Relaxed structures from a DFT study of the reaction S (adatom) + Ge (top layer) → S (top layer) + Ge (adatom) (incorporation of an adatom) on clean Ge(001)-2×1

They can include metastable forms and reference structures, such as a clean host or a free molecule. Learned potentials proposed many of the starting structures, and made any amorphous part.

A slab (Ge112H32S), relaxed in r2SCAN+rVV10 with the first 64 atoms held:
145
Lattice="16.001 0 0 0 16.001 0 0 0 25" pbc="T T F"
H 2 0.829 6
H 6 0.829 6
H 10.001 0.829 6
H 14.001 0.829 6
H 2 3.171 6
H 6 3.171 6
H 10.001 3.171 6
H 14.001 3.171 6
H 2 4.829 6
H 6 4.829 6
H 10.001 4.829 6
H 14.001 4.829 6
H 2 7.171 6
H 6 7.171 6
H 10.001 7.171 6
H 14.001 7.171 6
H 2 8.83 6
H 6 8.83 6
H 10.001 8.83 6
H 14.001 8.83 6
H 2 11.172 6
H 6 11.172 6
H 10.001 11.172 6
H 14.001 11.172 6
H 2 12.83 6
H 6 12.83 6
H 10.001 12.83 6
H 14.001 12.83 6
H 2 15.172 6
H 6 15.172 6
H 10.001 15.172 6
H 14.001 15.172 6
Ge 2 2 7
Ge 6 2 7
Ge 10.001 2 7
Ge 14.001 2 7
Ge 2 6 7
Ge 6 6 7
Ge 10.001 6 7
Ge 14.001 6 7
Ge 2 10.001 7
Ge 6 10.001 7
Ge 10.001 10.001 7
Ge 14.001 10.001 7
Ge 2 14.001 7
Ge 6 14.001 7
Ge 10.001 14.001 7
Ge 14.001 14.001 7
Ge 0 2 8.414
Ge 4 2 8.414
Ge 8.001 2 8.414
Ge 12.001 2 8.414
Ge 0 6 8.414
Ge 4 6 8.414
Ge 8.001 6 8.414
Ge 12.001 6 8.414
Ge 0 10.001 8.414
Ge 4 10.001 8.414
Ge 8.001 10.001 8.414
Ge 12.001 10.001 8.414
Ge 0 14.001 8.414
Ge 4 14.001 8.414
Ge 8.001 14.001 8.414
Ge 12.001 14.001 8.414
Ge 4.055 0.002 9.819
Ge 7.985 0.006 9.815
Ge 12.06 0.004 9.82
Ge 15.988 0.001 9.822
Ge 4.014 4 9.826
Ge 7.94 4 9.826
Ge 12.011 4 9.826
Ge 15.938 4 9.823
Ge 4.056 7.998 9.819
Ge 7.984 7.995 9.814
Ge 12.061 7.996 9.819
Ge 15.987 7.999 9.822
Ge 4.016 12.001 9.828
Ge 7.97 12.001 9.837
Ge 12.007 12 9.835
Ge 15.934 12.001 9.83
Ge 2.03 0.001 11.146
Ge 10.023 0.008 11.129
Ge 1.969 4 11.144
Ge 2.03 8 11.145
Ge 10.024 7.992 11.128
Ge 1.969 12 11.146
Ge 9.968 3.999 11.156
Ge 9.985 11.999 11.203
Ge 6.026 0.012 11.313
Ge 14.031 0.001 11.323
Ge 5.973 4 11.331
Ge 13.972 4 11.329
Ge 6.027 7.988 11.313
Ge 14.031 7.999 11.322
Ge 5.99 12.001 11.32
Ge 13.965 12.001 11.343
Ge 1.999 2.001 12.534
Ge 10.01 1.993 12.534
Ge 1.999 5.999 12.533
Ge 10.01 6.007 12.53
Ge 1.997 9.999 12.535
Ge 10.039 9.957 12.546
Ge 1.999 14.001 12.534
Ge 10.039 14.042 12.544
Ge 5.999 1.999 12.792
Ge 14.005 2 12.785
Ge 5.999 6.001 12.794
Ge 14.005 6.001 12.786
Ge 5.975 9.989 12.765
Ge 13.995 9.984 12.795
Ge 5.975 14.012 12.765
Ge 13.996 14.017 12.797
Ge 3.912 1.873 14.129
Ge 11.923 1.873 14.131
Ge 0.088 2.126 14.13
Ge 8.091 2.155 14.127
Ge 8.093 5.849 14.124
Ge 0.089 5.871 14.129
Ge 3.911 6.132 14.128
Ge 11.922 6.132 14.128
Ge 11.916 9.822 14.139
Ge 3.908 9.871 14.13
Ge 8.068 9.944 14.092
Ge 0.083 10.128 14.127
Ge 0.085 13.872 14.128
Ge 3.908 14.136 14.131
Ge 8.07 14.059 14.088
Ge 11.914 14.181 14.138
Ge 3.013 4.002 14.916
Ge 11.012 4.003 14.897
Ge 0.991 8.001 14.912
Ge 3.013 12.003 14.916
Ge 0.991 15.998 14.914
Ge 9.057 0.094 14.977
Ge 9.057 7.91 14.979
Ge 8.925 12.002 15.083
Ge 11.358 12.002 15.123
Ge 3.38 0.005 15.746
Ge 0.623 3.999 15.743
Ge 8.628 4.002 15.744
Ge 3.379 8 15.745
Ge 0.621 12 15.742
Ge 11.441 0.027 15.791
Ge 11.443 7.977 15.793
S 10.059 12.002 17.021

A slab (Ge112H32S), relaxed in r2SCAN+rVV10 with the first 64 atoms held:
145
Lattice="16.001 0 0 0 16.001 0 0 0 25" pbc="T T F"
H 2 0.829 6
H 6 0.829 6
H 10.001 0.829 6
H 14.001 0.829 6
H 2 3.171 6
H 6 3.171 6
H 10.001 3.171 6
H 14.001 3.171 6
H 2 4.829 6
H 6 4.829 6
H 10.001 4.829 6
H 14.001 4.829 6
H 2 7.171 6
H 6 7.171 6
H 10.001 7.171 6
H 14.001 7.171 6
H 2 8.83 6
H 6 8.83 6
H 10.001 8.83 6
H 14.001 8.83 6
H 2 11.172 6
H 6 11.172 6
H 10.001 11.172 6
H 14.001 11.172 6
H 2 12.83 6
H 6 12.83 6
H 10.001 12.83 6
H 14.001 12.83 6
H 2 15.172 6
H 6 15.172 6
H 10.001 15.172 6
H 14.001 15.172 6
Ge 2 2 7
Ge 6 2 7
Ge 10.001 2 7
Ge 14.001 2 7
Ge 2 6 7
Ge 6 6 7
Ge 10.001 6 7
Ge 14.001 6 7
Ge 2 10.001 7
Ge 6 10.001 7
Ge 10.001 10.001 7
Ge 14.001 10.001 7
Ge 2 14.001 7
Ge 6 14.001 7
Ge 10.001 14.001 7
Ge 14.001 14.001 7
Ge 0 2 8.414
Ge 4 2 8.414
Ge 8.001 2 8.414
Ge 12.001 2 8.414
Ge 0 6 8.414
Ge 4 6 8.414
Ge 8.001 6 8.414
Ge 12.001 6 8.414
Ge 0 10.001 8.414
Ge 4 10.001 8.414
Ge 8.001 10.001 8.414
Ge 12.001 10.001 8.414
Ge 0 14.001 8.414
Ge 4 14.001 8.414
Ge 8.001 14.001 8.414
Ge 12.001 14.001 8.414
Ge 7.994 0 9.826
Ge 15.996 0 9.821
Ge 3.99 3.993 9.814
Ge 7.936 4.002 9.827
Ge 11.977 4.017 9.849
Ge 15.924 4.001 9.824
Ge 4.065 7.996 9.829
Ge 7.987 7.999 9.827
Ge 12.055 7.992 9.835
Ge 15.986 8 9.826
Ge 4.02 11.998 9.823
Ge 7.945 12.003 9.822
Ge 12.042 12.013 9.806
Ge 15.954 12.001 9.821
Ge 4.066 15.996 9.821
Ge 12.074 15.999 9.818
Ge 10.048 0.037 11.138
Ge 1.953 3.996 11.146
Ge 2.031 7.998 11.147
Ge 1.979 11.992 11.149
Ge 10.002 12.07 11.104
Ge 2.038 15.997 11.143
Ge 9.929 4.1 11.213
Ge 10.019 8.043 11.166
Ge 5.948 3.953 11.295
Ge 13.954 4.004 11.33
Ge 6.036 7.975 11.339
Ge 14.028 7.996 11.332
Ge 5.976 11.975 11.327
Ge 13.989 12.004 11.319
Ge 6.033 15.973 11.324
Ge 14.042 15.999 11.322
Ge 2.004 1.995 12.536
Ge 10.016 2.045 12.516
Ge 1.985 5.997 12.534
Ge 2.018 9.993 12.547
Ge 10.042 10.092 12.464
Ge 2.011 13.996 12.53
Ge 10.016 14.043 12.54
Ge 9.93 6.116 12.68
Ge 6 1.964 12.777
Ge 14.012 1.996 12.778
Ge 5.95 5.929 12.752
Ge 13.986 5.997 12.802
Ge 6.01 9.978 12.796
Ge 14.017 10.008 12.774
Ge 6.005 13.971 12.789
Ge 14.018 14 12.782
Ge 8.161 10.183 14.002
Ge 3.921 1.848 14.131
Ge 11.934 1.858 14.113
Ge 8.11 1.991 14.075
Ge 0.09 2.119 14.128
Ge 0.076 5.866 14.135
Ge 3.898 6.102 14.123
Ge 11.928 9.888 14.088
Ge 0.092 10.12 14.127
Ge 8.089 13.795 14.136
Ge 0.099 13.862 14.123
Ge 3.918 14.107 14.126
Ge 11.938 14.131 14.126
Ge 7.928 5.608 14.225
Ge 11.904 6.124 14.172
Ge 3.933 9.845 14.15
Ge 3.008 3.973 14.914
Ge 11.025 3.956 14.924
Ge 0.985 7.991 14.921
Ge 3.021 11.976 14.918
Ge 11.032 12.008 14.907
Ge 9.014 15.896 14.883
Ge 0.993 15.991 14.913
Ge 9.038 8.202 15.098
Ge 0.619 3.988 15.743
Ge 8.642 11.949 15.746
Ge 0.628 11.992 15.738
Ge 3.383 15.979 15.742
Ge 11.395 15.994 15.735
Ge 8.637 3.768 15.769
Ge 3.39 7.967 15.752
Ge 11.465 8.04 15.765
S 7.401 7.04 15.978

A slab (Ge112H32S), relaxed in r2SCAN+rVV10 with the first 64 atoms held:
145
Lattice="16.001 0 0 0 16.001 0 0 0 25" pbc="T T F"
H 2 0.829 6
H 6 0.829 6
H 10.001 0.829 6
H 14.001 0.829 6
H 2 3.171 6
H 6 3.171 6
H 10.001 3.171 6
H 14.001 3.171 6
H 2 4.829 6
H 6 4.829 6
H 10.001 4.829 6
H 14.001 4.829 6
H 2 7.171 6
H 6 7.171 6
H 10.001 7.171 6
H 14.001 7.171 6
H 2 8.83 6
H 6 8.83 6
H 10.001 8.83 6
H 14.001 8.83 6
H 2 11.172 6
H 6 11.172 6
H 10.001 11.172 6
H 14.001 11.172 6
H 2 12.83 6
H 6 12.83 6
H 10.001 12.83 6
H 14.001 12.83 6
H 2 15.172 6
H 6 15.172 6
H 10.001 15.172 6
H 14.001 15.172 6
Ge 2 2 7
Ge 6 2 7
Ge 10.001 2 7
Ge 14.001 2 7
Ge 2 6 7
Ge 6 6 7
Ge 10.001 6 7
Ge 14.001 6 7
Ge 2 10.001 7
Ge 6 10.001 7
Ge 10.001 10.001 7
Ge 14.001 10.001 7
Ge 2 14.001 7
Ge 6 14.001 7
Ge 10.001 14.001 7
Ge 14.001 14.001 7
Ge 0 2 8.414
Ge 4 2 8.414
Ge 8.001 2 8.414
Ge 12.001 2 8.414
Ge 0 6 8.414
Ge 4 6 8.414
Ge 8.001 6 8.414
Ge 12.001 6 8.414
Ge 0 10.001 8.414
Ge 4 10.001 8.414
Ge 8.001 10.001 8.414
Ge 12.001 10.001 8.414
Ge 0 14.001 8.414
Ge 4 14.001 8.414
Ge 8.001 14.001 8.414
Ge 12.001 14.001 8.414
Ge 4.007 0 9.826
Ge 7.935 0.005 9.821
Ge 12.006 0 9.821
Ge 15.928 0.002 9.818
Ge 4.055 3.998 9.821
Ge 7.98 4.003 9.823
Ge 12.048 4 9.821
Ge 15.96 3.988 9.806
Ge 4.014 8.002 9.827
Ge 7.936 8.005 9.829
Ge 12.015 8.001 9.826
Ge 15.947 8.009 9.835
Ge 0.025 11.984 9.849
Ge 4.065 11.999 9.827
Ge 8.012 12.008 9.814
Ge 12.078 12 9.824
Ge 9.963 0.004 11.144
Ge 1.999 3.932 11.103
Ge 10.021 4.009 11.149
Ge 9.969 8.004 11.147
Ge 10.048 12.007 11.147
Ge 1.954 15.966 11.138
Ge 1.982 7.958 11.166
Ge 2.073 11.901 11.214
Ge 5.969 0.028 11.324
Ge 13.96 0.002 11.322
Ge 6.024 4.026 11.327
Ge 14.013 3.997 11.319
Ge 5.965 8.026 11.339
Ge 13.973 8.004 11.332
Ge 6.054 12.048 11.295
Ge 14.048 11.997 11.33
Ge 1.985 1.96 12.539
Ge 9.991 2.005 12.529
Ge 1.958 5.91 12.464
Ge 9.983 6.008 12.546
Ge 10.016 10.005 12.534
Ge 1.986 13.958 12.515
Ge 9.998 14.008 12.538
Ge 2.072 9.885 12.681
Ge 5.995 2.03 12.789
Ge 13.983 2.001 12.782
Ge 5.99 6.023 12.795
Ge 13.985 5.993 12.774
Ge 14.016 10.004 12.802
Ge 6.052 10.073 12.751
Ge 6.002 14.037 12.777
Ge 13.989 14.005 12.778
Ge 3.839 5.816 14.001
Ge 0.063 1.871 14.125
Ge 8.083 1.894 14.125
Ge 11.901 2.137 14.124
Ge 3.912 2.203 14.134
Ge 11.908 5.881 14.127
Ge 0.073 6.114 14.088
Ge 8.067 6.157 14.149
Ge 8.103 9.899 14.123
Ge 11.925 10.135 14.135
Ge 11.913 13.882 14.13
Ge 3.892 14.006 14.076
Ge 0.068 14.143 14.111
Ge 8.081 14.154 14.131
Ge 0.096 9.877 14.171
Ge 4.075 10.391 14.226
Ge 11.006 0.009 14.912
Ge 2.987 0.101 14.88
Ge 0.971 3.993 14.907
Ge 8.979 4.026 14.916
Ge 11.014 8.009 14.921
Ge 0.976 12.044 14.922
Ge 8.994 12.029 14.914
Ge 2.963 7.8 15.094
Ge 0.606 0.007 15.732
Ge 8.617 0.023 15.742
Ge 3.361 4.049 15.744
Ge 11.371 4.01 15.738
Ge 11.383 12.012 15.743
Ge 0.538 7.962 15.765
Ge 8.61 8.035 15.752
Ge 3.364 12.23 15.771
S 4.604 8.956 15.975

A slab (Ge112H32S), relaxed in r2SCAN+rVV10 with the first 64 atoms held:
145
Lattice="16.001 0 0 0 16.001 0 0 0 25" pbc="T T F"
H 2 0.829 6
H 6 0.829 6
H 10.001 0.829 6
H 14.001 0.829 6
H 2 3.171 6
H 6 3.171 6
H 10.001 3.171 6
H 14.001 3.171 6
H 2 4.829 6
H 6 4.829 6
H 10.001 4.829 6
H 14.001 4.829 6
H 2 7.171 6
H 6 7.171 6
H 10.001 7.171 6
H 14.001 7.171 6
H 2 8.83 6
H 6 8.83 6
H 10.001 8.83 6
H 14.001 8.83 6
H 2 11.172 6
H 6 11.172 6
H 10.001 11.172 6
H 14.001 11.172 6
H 2 12.83 6
H 6 12.83 6
H 10.001 12.83 6
H 14.001 12.83 6
H 2 15.172 6
H 6 15.172 6
H 10.001 15.172 6
H 14.001 15.172 6
Ge 2 2 7
Ge 6 2 7
Ge 10.001 2 7
Ge 14.001 2 7
Ge 2 6 7
Ge 6 6 7
Ge 10.001 6 7
Ge 14.001 6 7
Ge 2 10.001 7
Ge 6 10.001 7
Ge 10.001 10.001 7
Ge 14.001 10.001 7
Ge 2 14.001 7
Ge 6 14.001 7
Ge 10.001 14.001 7
Ge 14.001 14.001 7
Ge 0 2 8.414
Ge 4 2 8.414
Ge 8.001 2 8.414
Ge 12.001 2 8.414
Ge 0 6 8.414
Ge 4 6 8.414
Ge 8.001 6 8.414
Ge 12.001 6 8.414
Ge 0 10.001 8.414
Ge 4 10.001 8.414
Ge 8.001 10.001 8.414
Ge 12.001 10.001 8.414
Ge 0 14.001 8.414
Ge 4 14.001 8.414
Ge 8.001 14.001 8.414
Ge 12.001 14.001 8.414
Ge 4.062 4.001 9.829
Ge 7.982 4.011 9.84
Ge 12.037 4.012 9.848
Ge 15.98 3.999 9.824
Ge 4.006 7.991 9.812
Ge 7.946 7.997 9.814
Ge 12.053 7.978 9.799
Ge 15.949 7.997 9.82
Ge 4.051 12.013 9.806
Ge 7.991 12.007 9.82
Ge 12.09 12.019 9.801
Ge 15.997 12.004 9.821
Ge 4.02 15.995 9.839
Ge 7.939 15.997 9.842
Ge 15.926 15.999 9.826
Ge 11.98 15.992 9.852
Ge 2.024 3.996 11.143
Ge 1.973 8.001 11.147
Ge 10.011 7.962 11.082
Ge 2.036 12.003 11.145
Ge 10.064 12.086 11.097
Ge 1.96 15.998 11.143
Ge 10.005 4.032 11.211
Ge 9.937 15.958 11.222
Ge 6.029 3.993 11.349
Ge 14.021 3.986 11.332
Ge 5.965 7.978 11.299
Ge 13.988 7.991 11.325
Ge 6.007 12.049 11.293
Ge 14.045 12.012 11.318
Ge 13.956 15.989 11.334
Ge 5.98 15.975 11.362
Ge 10.134 10.013 12.304
Ge 1.99 1.997 12.534
Ge 1.988 5.997 12.529
Ge 2.022 10.001 12.537
Ge 1.987 14.001 12.538
Ge 9.984 2.005 12.564
Ge 9.933 6.083 12.639
Ge 5.929 10.019 12.664
Ge 9.92 13.954 12.669
Ge 5.989 1.987 12.809
Ge 13.985 1.986 12.799
Ge 5.974 6.006 12.809
Ge 14.009 5.986 12.789
Ge 14.035 10.003 12.755
Ge 13.97 13.994 12.804
Ge 6.037 13.978 12.864
Ge 8.147 10.055 13.628
Ge 11.931 10.152 14.033
Ge 0.076 1.863 14.131
Ge 3.897 2.122 14.135
Ge 11.895 2.067 14.144
Ge 3.887 5.868 14.128
Ge 0.087 6.128 14.134
Ge 0.101 9.878 14.114
Ge 3.935 10.14 14.143
Ge 3.905 13.864 14.125
Ge 0.067 14.127 14.126
Ge 8.067 1.812 14.161
Ge 11.93 5.815 14.155
Ge 11.904 13.798 14.178
Ge 7.994 6.094 14.282
Ge 8.071 13.916 14.349
Ge 0.978 3.991 14.917
Ge 3.019 8.01 14.911
Ge 11.189 8.007 14.878
Ge 0.986 12.007 14.915
Ge 10.993 15.925 14.928
Ge 3 15.989 14.918
Ge 8.985 3.934 14.974
Ge 8.732 8.356 15.237
Ge 8.926 11.631 15.309
Ge 3.367 3.997 15.747
Ge 0.625 8.012 15.737
Ge 0.61 15.993 15.742
Ge 11.381 3.946 15.755
Ge 11.435 11.888 15.788
Ge 3.377 12.009 15.754
Ge 8.634 15.945 15.779
S 8.429 9.893 16.911

A slab (Ge112H32S), relaxed in r2SCAN+rVV10 with the first 64 atoms held:
145
Lattice="16.001 0 0 0 16.001 0 0 0 25" pbc="T T F"
H 2 0.829 6
H 6 0.829 6
H 10.001 0.829 6
H 14.001 0.829 6
H 2 3.171 6
H 6 3.171 6
H 10.001 3.171 6
H 14.001 3.171 6
H 2 4.829 6
H 6 4.829 6
H 10.001 4.829 6
H 14.001 4.829 6
H 2 7.171 6
H 6 7.171 6
H 10.001 7.171 6
H 14.001 7.171 6
H 2 8.83 6
H 6 8.83 6
H 10.001 8.83 6
H 14.001 8.83 6
H 2 11.172 6
H 6 11.172 6
H 10.001 11.172 6
H 14.001 11.172 6
H 2 12.83 6
H 6 12.83 6
H 10.001 12.83 6
H 14.001 12.83 6
H 2 15.172 6
H 6 15.172 6
H 10.001 15.172 6
H 14.001 15.172 6
Ge 2 2 7
Ge 6 2 7
Ge 10.001 2 7
Ge 14.001 2 7
Ge 2 6 7
Ge 6 6 7
Ge 10.001 6 7
Ge 14.001 6 7
Ge 2 10.001 7
Ge 6 10.001 7
Ge 10.001 10.001 7
Ge 14.001 10.001 7
Ge 2 14.001 7
Ge 6 14.001 7
Ge 10.001 14.001 7
Ge 14.001 14.001 7
Ge 0 2 8.414
Ge 4 2 8.414
Ge 8.001 2 8.414
Ge 12.001 2 8.414
Ge 0 6 8.414
Ge 4 6 8.414
Ge 8.001 6 8.414
Ge 12.001 6 8.414
Ge 0 10.001 8.414
Ge 4 10.001 8.414
Ge 8.001 10.001 8.414
Ge 12.001 10.001 8.414
Ge 0 14.001 8.414
Ge 4 14.001 8.414
Ge 8.001 14.001 8.414
Ge 12.001 14.001 8.414
Ge 4.01 0.004 9.825
Ge 7.936 -0.001 9.826
Ge 15.936 0.001 9.821
Ge 4.069 4.004 9.823
Ge 7.999 3.999 9.822
Ge 12.074 3.998 9.819
Ge 15.994 3.999 9.821
Ge 4.008 8 9.822
Ge 7.961 8.002 9.821
Ge 12.034 7.996 9.82
Ge 15.939 8.002 9.824
Ge 4.033 12.012 9.81
Ge 7.988 12.003 9.826
Ge 12.029 11.994 9.846
Ge 15.964 11.999 9.829
Ge 12.009 15.994 9.831
Ge 1.964 0.003 11.144
Ge 2.04 4.002 11.142
Ge 10.044 3.963 11.137
Ge 9.996 7.93 11.139
Ge 1.968 8.002 11.149
Ge 2.012 12.004 11.143
Ge 9.996 11.918 11.206
Ge 9.96 15.956 11.16
Ge 5.968 0.034 11.328
Ge 6.044 4.02 11.324
Ge 14.043 4.003 11.324
Ge 5.982 8.018 11.302
Ge 13.984 8 11.341
Ge 14.006 11.986 11.346
Ge 6.005 12.053 11.286
Ge 13.973 15.999 11.328
Ge 2.008 2.004 12.534
Ge 10.018 1.965 12.527
Ge 10.107 5.942 12.528
Ge 2.02 5.999 12.535
Ge 1.994 10.006 12.536
Ge 1.995 14.003 12.531
Ge 10.094 9.867 12.577
Ge 10.004 13.953 12.578
Ge 5.913 10.049 12.705
Ge 6.012 2.036 12.798
Ge 14.014 2 12.779
Ge 5.997 6.037 12.778
Ge 14.008 5.99 12.788
Ge 13.971 9.993 12.824
Ge 5.986 14.04 12.785
Ge 14.004 14.002 12.788
Ge 8.034 10.307 13.924
Ge 0.094 1.879 14.127
Ge 8.116 1.956 14.115
Ge 11.934 2.129 14.119
Ge 3.922 2.154 14.133
Ge 3.926 5.892 14.139
Ge 11.951 5.987 14.145
Ge 0.097 6.135 14.116
Ge 8.129 6.076 14.076
Ge 0.08 9.874 14.128
Ge 3.901 10.161 14.141
Ge 3.904 13.896 14.124
Ge 0.086 14.135 14.129
Ge 11.9 9.996 14.21
Ge 11.937 13.872 14.16
Ge 8.04 14.331 14.164
Ge 3.013 0.027 14.913
Ge 11.028 0.012 14.916
Ge 0.995 4.011 14.914
Ge 9.131 4.03 14.899
Ge 3.02 8.021 14.918
Ge 0.983 12.005 14.917
Ge 9.089 12.29 14.88
Ge 9.302 7.92 15.237
Ge 0.624 0.009 15.74
Ge 11.492 4.039 15.705
Ge 11.706 7.943 15.693
Ge 0.629 8.004 15.738
Ge 8.641 0.141 15.768
Ge 3.387 4.018 15.751
Ge 3.379 12.033 15.753
Ge 11.432 11.969 15.754
S 7.911 9.434 16.05

A slab (Ge112H32S), relaxed in r2SCAN+rVV10 with the first 64 atoms held:
145
Lattice="16.001 0 0 0 16.001 0 0 0 25" pbc="T T F"
H 2 0.829 6
H 6 0.829 6
H 10.001 0.829 6
H 14.001 0.829 6
H 2 3.171 6
H 6 3.171 6
H 10.001 3.171 6
H 14.001 3.171 6
H 2 4.829 6
H 6 4.829 6
H 10.001 4.829 6
H 14.001 4.829 6
H 2 7.171 6
H 6 7.171 6
H 10.001 7.171 6
H 14.001 7.171 6
H 2 8.83 6
H 6 8.83 6
H 10.001 8.83 6
H 14.001 8.83 6
H 2 11.172 6
H 6 11.172 6
H 10.001 11.172 6
H 14.001 11.172 6
H 2 12.83 6
H 6 12.83 6
H 10.001 12.83 6
H 14.001 12.83 6
H 2 15.172 6
H 6 15.172 6
H 10.001 15.172 6
H 14.001 15.172 6
Ge 2 2 7
Ge 6 2 7
Ge 10.001 2 7
Ge 14.001 2 7
Ge 2 6 7
Ge 6 6 7
Ge 10.001 6 7
Ge 14.001 6 7
Ge 2 10.001 7
Ge 6 10.001 7
Ge 10.001 10.001 7
Ge 14.001 10.001 7
Ge 2 14.001 7
Ge 6 14.001 7
Ge 10.001 14.001 7
Ge 14.001 14.001 7
Ge 0 2 8.414
Ge 4 2 8.414
Ge 8.001 2 8.414
Ge 12.001 2 8.414
Ge 0 6 8.414
Ge 4 6 8.414
Ge 8.001 6 8.414
Ge 12.001 6 8.414
Ge 0 10.001 8.414
Ge 4 10.001 8.414
Ge 8.001 10.001 8.414
Ge 12.001 10.001 8.414
Ge 0 14.001 8.414
Ge 4 14.001 8.414
Ge 8.001 14.001 8.414
Ge 12.001 14.001 8.414
Ge 4.008 0.001 9.821
Ge 7.927 0.002 9.819
Ge 12.002 0.001 9.822
Ge 4.065 4 9.821
Ge 7.993 4.007 9.831
Ge 12.065 4.001 9.825
Ge 15.992 3.996 9.825
Ge 4.037 8.002 9.829
Ge 7.972 8.007 9.845
Ge 12.012 7.998 9.826
Ge 15.967 7.99 9.81
Ge 4.063 11.999 9.823
Ge 7.967 12.005 9.819
Ge 12.04 11.999 9.821
Ge 15.994 12.001 9.822
Ge 15.932 15.997 9.823
Ge 1.961 0 11.142
Ge 9.958 0.034 11.138
Ge 2.036 3.999 11.144
Ge 1.987 8 11.143
Ge 2.033 12.002 11.148
Ge 10.005 12.07 11.138
Ge 10.042 4.043 11.16
Ge 10.004 8.08 11.204
Ge 6.028 4.002 11.328
Ge 14.033 3.966 11.327
Ge 13.996 7.948 11.286
Ge 5.995 8.015 11.346
Ge 6.017 12.002 11.34
Ge 14.018 11.983 11.301
Ge 5.959 15.998 11.325
Ge 13.957 15.981 11.324
Ge 1.993 1.999 12.534
Ge 9.985 2.033 12.526
Ge 2.006 6.001 12.531
Ge 2.006 9.998 12.536
Ge 1.981 14.005 12.535
Ge 9.895 14.057 12.529
Ge 9.999 6.047 12.577
Ge 9.907 10.132 12.575
Ge 14.088 9.953 12.705
Ge 5.988 2 12.78
Ge 13.989 1.964 12.797
Ge 5.998 5.999 12.79
Ge 14.016 5.961 12.783
Ge 6.03 10.008 12.825
Ge 5.994 14.011 12.788
Ge 14.003 13.963 12.778
Ge 11.966 9.697 13.923
Ge 0.077 1.845 14.132
Ge 8.068 1.87 14.118
Ge 11.887 2.043 14.116
Ge 3.905 2.119 14.127
Ge 3.914 5.865 14.131
Ge 0.096 6.105 14.122
Ge 0.098 9.839 14.142
Ge 3.92 10.128 14.128
Ge 3.903 13.865 14.116
Ge 11.872 13.923 14.08
Ge 8.051 14.011 14.145
Ge 0.074 14.108 14.137
Ge 11.962 5.672 14.163
Ge 8.066 6.129 14.16
Ge 8.101 10.004 14.21
Ge 0.986 3.972 14.912
Ge 8.974 3.987 14.915
Ge 10.913 7.712 14.88
Ge 3.016 7.996 14.917
Ge 0.979 11.978 14.918
Ge 3.004 15.988 14.913
Ge 10.872 15.971 14.899
Ge 10.697 12.079 15.239
Ge 3.373 3.989 15.742
Ge 3.37 11.996 15.739
Ge 8.294 12.055 15.696
Ge 0.611 15.982 15.75
Ge 8.511 15.961 15.705
Ge 11.362 3.86 15.767
Ge 0.62 7.968 15.752
Ge 8.571 8.03 15.755
S 12.087 10.563 16.053
